Relaxed structures: C2/m Ga2O3(100) on I41/amd ZrSiO4(110)

3 cells of Ga2O3(100) on 2 of ZrSiO4(110), with [001] along [001]; the film is strained by +3.1% and +2.4% in the plane and −3.0% along its normal. The learned potential PET-MAD placed the film on the substrate, for up to three pairs of terminations. DFT then relaxed up to 6 Å on each side of the interface, with the rest of the substrate held and the rest of the film rigid, and the same atoms of each slab alone.

The interface (48 Ga, 136 O, 16 Si and 16 Zr atoms), relaxed in r2SCAN+rVV10:
216
Lattice="3.233 5.0422 0 -7.8639 5.0422 0 0 0 56" pbc="T T F"
O -1.353 1.093 7.548
O -0.949 3.938 7.534
O -3.668 6.136 7.548
O -3.264 8.98 7.534
Si -1.157 2.52 8.336
Si -3.473 7.562 8.336
Zr -5.092 5.04 8.579
Zr 0.456 5.04 8.579
O -2.511 2.237 9.279
O 0.185 2.816 9.293
O -4.826 7.279 9.279
O -2.131 7.858 9.293
O -3.645 4.628 9.988
O 1.903 4.628 9.988
O -6.543 5.46 9.979
O -0.994 5.46 9.979
Si -0.001 0.001 10.836
Zr -3.932 2.522 10.808
Zr 1.616 2.522 10.808
Si -2.317 5.043 10.836
O -0.136 1.362 11.696
O -2.176 3.679 11.691
O -2.451 6.404 11.696
O -4.491 8.722 11.691
O -4.95 3.677 12.29
O 0.598 3.677 12.29
O -5.228 6.406 12.288
O 0.321 6.406 12.288
Zr -1.158 2.521 13.156
Si -5.09 5.042 13.156
Si 0.459 5.042 13.156
Zr -3.473 7.563 13.156
O -6.394 4.604 14.017
O -0.846 4.604 14.017
O -3.785 5.481 14.017
O 1.763 5.481 14.017
O 0.312 2.083 14.63
O -2.628 2.959 14.63
O -2.003 7.125 14.63
O -4.943 8.002 14.63
Zr 0 0 15.491
Si -3.932 2.521 15.491
Si 1.616 2.521 15.491
Zr -2.315 5.042 15.491
O -4.078 3.889 16.353
O 1.471 3.889 16.353
O -6.101 6.195 16.353
O -0.553 6.195 16.353
O -1.012 1.153 16.965
O -1.304 3.889 16.965
O -3.327 6.195 16.965
O -3.619 8.932 16.965
Si -1.158 2.521 17.827
Zr -5.09 5.042 17.827
Zr 0.459 5.042 17.827
Si -3.473 7.563 17.827
O -2.462 2.083 18.688
O 0.147 2.959 18.688
O -4.777 7.125 18.688
O -2.169 8.002 18.688
O -3.62 4.604 19.301
O 1.929 4.604 19.301
O -6.56 5.481 19.301
O -1.011 5.481 19.301
Si 0 0 20.162
Zr -3.932 2.521 20.162
Zr 1.616 2.521 20.162
Si -2.315 5.042 20.162
O -0.143 1.372 21.018
O -2.178 3.676 21.024
O -2.465 6.411 21.014
O -4.484 8.721 21.028
O -4.95 3.672 21.639
O 0.619 3.689 21.642
O -5.249 6.408 21.64
O 0.297 6.414 21.669
Zr -1.155 2.531 22.495
Si -5.091 5.039 22.491
Si 0.464 5.044 22.533
Zr -3.475 7.548 22.483
O -3.779 5.476 23.33
O -6.39 4.606 23.368
O -0.856 4.581 23.368
O 1.807 5.485 23.355
O 0.312 2.161 23.973
O -2.574 2.888 24.035
O -2.071 7.123 23.977
O -4.853 7.939 24.033
Zr -2.403 4.998 24.83
Zr -7.774 5.083 24.807
Si -0.735 7.534 24.834
Si 1.635 2.583 24.858
O -4.09 3.93 25.55
O 1.652 4.032 25.612
O -0.658 6.091 25.591
O -6.302 6.252 25.717
O -2.634 5.279 26.985
O -3.991 9.57 27.109
O -0.208 3.867 27.437
O 1.273 6.092 27.436
Ga -0.75 5.79 27.515
Ga 1.712 4.177 27.57
O -5.226 7.458 27.581
O -1.573 7.636 27.606
Ga -3.409 7.847 27.737
Ga -3.73 4.097 27.988
Ga -6.239 5.954 27.971
Ga -1.089 2.46 28.262
O -5.001 5.01 29.025
O 0.321 1.625 29.125
O -2.456 3.345 29.14
O -0.825 5.782 29.423
O 1.851 4.201 29.46
O -3.432 7.537 29.552
Ga 0.523 5.032 30.413
Ga -2.061 6.698 30.42
Ga -4.747 8.4 30.485
Ga -5.069 4.92 31.018
O -1.786 1.409 31.138
Ga 0.186 1.547 31.05
Ga -2.468 3.259 31.055
O -4.415 3.075 31.184
O -0.368 3.6 31.228
O -7.022 4.752 31.198
O -2.999 5.285 31.231
O -5.626 6.949 31.242
O 0.272 1.733 33.018
O -2.349 3.414 33.018
O -4.971 5.095 33.018
O 1.727 3.972 33.107
O -0.895 5.653 33.107
O -3.516 7.334 33.107
Ga -0.241 3.783 33.175
Ga -2.862 5.464 33.175
Ga -5.484 7.144 33.175
Ga 2.617 5.38 33.922
Ga -0.004 7.06 33.922
Ga -2.625 8.741 33.922
O -1.896 1.225 34.925
O -4.517 2.906 34.925
O -7.139 4.587 34.925
O -0.323 3.669 35.081
O -2.944 5.349 35.081
O -5.565 7.03 35.081
Ga 1.017 2.875 36.083
Ga -1.604 4.556 36.083
Ga -4.225 6.237 36.083
Ga 1.256 6.152 36.831
Ga -1.366 7.833 36.831
Ga -3.987 9.514 36.831
O 1.909 4.282 36.9
O -0.713 5.962 36.9
O -3.334 7.643 36.9
O 0.13 1.48 36.988
O -2.491 3.161 36.988
O -5.113 4.842 36.988
O -1.85 1.308 38.782
O -4.471 2.989 38.782
O -7.093 4.669 38.782
Ga 0.258 1.677 38.939
Ga -2.363 3.358 38.939
O -0.395 3.547 38.871
Ga -4.984 5.038 38.939
O -3.017 5.228 38.871
O -5.638 6.908 38.871
Ga 0.495 4.954 39.686
Ga -2.126 6.635 39.686
Ga -4.747 8.316 39.686
O 1.836 4.161 40.689
O -0.785 5.842 40.689
O -3.406 7.523 40.689
O 0.176 1.563 40.845
O -2.445 3.243 40.845
O -5.066 4.924 40.845
Ga -1.105 2.45 41.847
Ga -3.726 4.131 41.847
Ga -6.347 5.811 41.847
Ga 1.755 4.046 42.595
Ga -0.867 5.727 42.595
Ga -3.488 7.408 42.595
O -0.214 3.856 42.664
O -2.835 5.537 42.664
O -5.456 7.218 42.664
O 1.241 6.097 42.752
O -1.38 7.778 42.752
O -4.002 9.459 42.752
O 1.883 4.228 44.536
O -0.738 5.908 44.536
O -3.359 7.589 44.536
O 0.071 1.399 44.603
O -2.55 3.08 44.603
O -5.171 4.761 44.603
Ga -1.887 1.231 44.73
Ga -4.509 2.912 44.73
Ga -7.13 4.592 44.73
Ga 0.979 2.811 45.358
Ga -1.642 4.492 45.358
Ga -4.263 6.173 45.358
O -0.314 3.679 46.333
O -2.935 5.36 46.333
O -5.556 7.041 46.333
O 1.279 6.165 46.66
O -1.342 7.845 46.66
O -3.964 9.526 46.66
Ga 2.596 5.335 47.683
Ga -0.025 7.016 47.683
Ga -2.646 8.697 47.683
Ga -0.326 3.661 48.212
Ga -2.947 5.342 48.212
Ga -5.568 7.022 48.212
O 0.298 1.748 48.456
O -2.323 3.429 48.456
O 1.667 3.885 48.474
O -4.944 5.11 48.456
O -0.954 5.566 48.474
O -3.575 7.247 48.474

The strained slab of C2/m Ga2O3(100) alone (48 Ga and 72 O atoms), relaxed in r2SCAN+rVV10:
120
Lattice="3.233 5.0422 0 -7.8639 5.0422 0 0 0 34.56" pbc="T T F"
O -0.163 3.945 6.706
O -2.784 5.625 6.706
O 1.208 6.083 6.724
O -5.405 7.306 6.707
O -1.413 7.764 6.723
O -4.034 9.444 6.724
Ga 1.832 4.171 6.96
Ga -0.79 5.852 6.96
Ga -3.411 7.532 6.96
Ga -1.091 2.496 7.492
Ga -3.713 4.177 7.492
Ga -6.334 5.857 7.492
O 0.226 1.666 8.515
O -2.395 3.346 8.514
O -5.017 5.027 8.514
O 1.821 4.155 8.836
O -0.8 5.836 8.836
O -3.422 7.517 8.836
Ga 0.527 5.023 9.811
Ga -2.094 6.704 9.811
Ga -4.715 8.384 9.811
Ga 0.159 1.562 10.445
Ga -2.462 3.243 10.445
Ga -5.083 4.924 10.445
O -1.8 1.393 10.564
O -4.421 3.073 10.564
O -0.38 3.604 10.627
O -7.042 4.754 10.564
O -3.001 5.285 10.627
O -5.623 6.966 10.627
O 0.265 1.738 12.413
O -2.356 3.419 12.413
O -4.977 5.1 12.413
O 1.72 3.977 12.502
O -0.901 5.658 12.502
O -3.523 7.339 12.502
Ga -0.248 3.788 12.57
Ga -2.869 5.469 12.57
Ga -5.49 7.149 12.57
Ga 2.611 5.385 13.317
Ga -0.011 7.065 13.317
Ga -2.632 8.746 13.317
O -1.903 1.23 14.32
O -4.524 2.911 14.32
O -7.146 4.592 14.32
O -0.33 3.674 14.476
O -2.951 5.354 14.476
O -5.572 7.035 14.476
Ga 1.01 2.88 15.478
Ga -1.611 4.561 15.478
Ga -4.232 6.242 15.478
Ga 1.249 6.157 16.226
Ga -1.373 7.838 16.226
Ga -3.994 9.519 16.226
O 1.902 4.287 16.295
O -0.72 5.967 16.295
O -3.341 7.648 16.295
O 0.123 1.485 16.383
O -2.498 3.166 16.383
O -5.12 4.847 16.383
O -1.857 1.313 18.177
O -4.478 2.994 18.177
O -7.1 4.675 18.177
Ga 0.251 1.682 18.334
Ga -2.37 3.363 18.334
O -0.402 3.552 18.265
Ga -4.991 5.043 18.334
O -3.024 5.233 18.265
O -5.645 6.913 18.265
Ga 0.489 4.959 19.081
Ga -2.133 6.64 19.081
Ga -4.754 8.321 19.081
O 1.829 4.166 20.084
O -0.792 5.847 20.084
O -3.413 7.528 20.084
O 0.169 1.568 20.24
O -2.452 3.248 20.24
O -5.073 4.929 20.24
Ga -1.112 2.455 21.242
Ga -3.733 4.136 21.242
Ga -6.354 5.816 21.242
Ga 1.748 4.051 21.99
Ga -0.874 5.732 21.99
Ga -3.495 7.413 21.99
O -0.22 3.861 22.059
O -2.842 5.542 22.059
O 1.234 6.102 22.147
O -5.463 7.223 22.059
O -1.387 7.783 22.147
O -4.009 9.464 22.147
O 1.877 4.233 23.931
O -0.745 5.913 23.931
O -3.366 7.594 23.931
O 0.064 1.404 23.998
O -2.557 3.085 23.998
O -5.178 4.766 23.998
Ga -1.894 1.236 24.125
Ga -4.516 2.917 24.125
Ga -7.137 4.597 24.125
Ga 0.972 2.816 24.753
Ga -1.649 4.497 24.753
Ga -4.27 6.178 24.753
O -0.321 3.684 25.727
O -2.942 5.365 25.727
O -5.563 7.046 25.727
O 1.272 6.17 26.055
O -1.349 7.85 26.055
O -3.971 9.531 26.055
Ga 2.59 5.34 27.078
Ga -0.032 7.021 27.078
Ga -2.653 8.702 27.078
Ga -0.333 3.666 27.607
Ga -2.954 5.347 27.607
Ga -5.575 7.027 27.607
O 0.292 1.753 27.851
O -2.33 3.434 27.851
O 1.661 3.89 27.868
O -4.951 5.115 27.851
O -0.961 5.571 27.868
O -3.582 7.252 27.868
